Relaxed point defects in VCsN2 (Fd-3m)

Each is one defect in a periodic cell, named by the atoms that it adds and removes. Nearby atoms may have rearranged, and its site needn't be the most stable one. Unless it was free, the lattice is the bulk crystal's, which may come from another functional.

One N vacancy (Cs16N31V16), relaxed in r2SCAN:
63
Lattice="-8.3171 8.3171 0 0 -8.3171 -8.3171 -8.3171 0 8.3171" pbc="T T T"
N -0.053 -6.291 -6.291
N -6.291 -0.053 -6.291
N -2.08 -4.159 -6.229
N -4.159 -2.08 -6.229
Cs -5.191 -5.191 -5.191
V -1.045 -5.201 -5.201
V -5.201 -1.045 -5.201
Cs -9.363 -1.046 -5.145
N -2.08 -6.229 -4.159
N 0 -4.159 -4.159
N -6.229 -2.08 -4.159
N -4.159 0 -4.159
V -7.275 -3.12 -3.12
Cs -3.126 -3.126 -3.126
V -11.437 1.042 -3.12
Cs -7.275 1.042 -3.11
N -4.159 -6.229 -2.08
N -6.229 -4.159 -2.08
N -8.314 -2.08 -2.08
N -10.397 0.004 -2.08
V -5.201 -5.201 -1.045
Cs -9.363 -5.145 -1.046
Cs -13.462 -1.046 -1.046
V -9.357 -1.039 -1.039
Cs -5.207 -1.042 -1.042
V -1.039 -1.039 -1.039
Cs -9.359 3.11 -1.042
V -5.197 3.12 -1.042
N -6.291 -6.291 -0.053
N -4.159 -4.159 0
N -10.397 -2.08 0.004
N -8.317 0 0
N -6.237 2.08 -0.004
N -4.159 4.159 0
N -10.343 6.291 0.053
V -11.437 -3.12 1.042
Cs -7.275 -3.11 1.042
V -15.595 1.039 1.039
Cs -11.427 1.042 1.042
V -7.278 1.039 1.039
Cs -3.172 1.046 1.046
Cs -7.271 5.145 1.046
V -11.433 5.201 1.045
N -6.237 -0.004 2.08
N -8.321 2.08 2.08
N -10.405 4.159 2.08
N -12.475 6.229 2.08
Cs -9.359 -1.042 3.11
V -5.197 -1.042 3.12
Cs -13.508 3.126 3.126
V -9.359 3.12 3.12
N -4.159 0 4.159
N -10.405 2.08 4.159
N -8.317 4.159 4.159
N -14.555 6.229 4.159
Cs -7.271 1.046 5.145
V -11.433 1.045 5.201
V -15.589 5.201 5.201
Cs -11.443 5.191 5.191
N -12.475 2.08 6.229
N -14.555 4.159 6.229
N -10.343 0.053 6.291
N -16.581 6.291 6.291
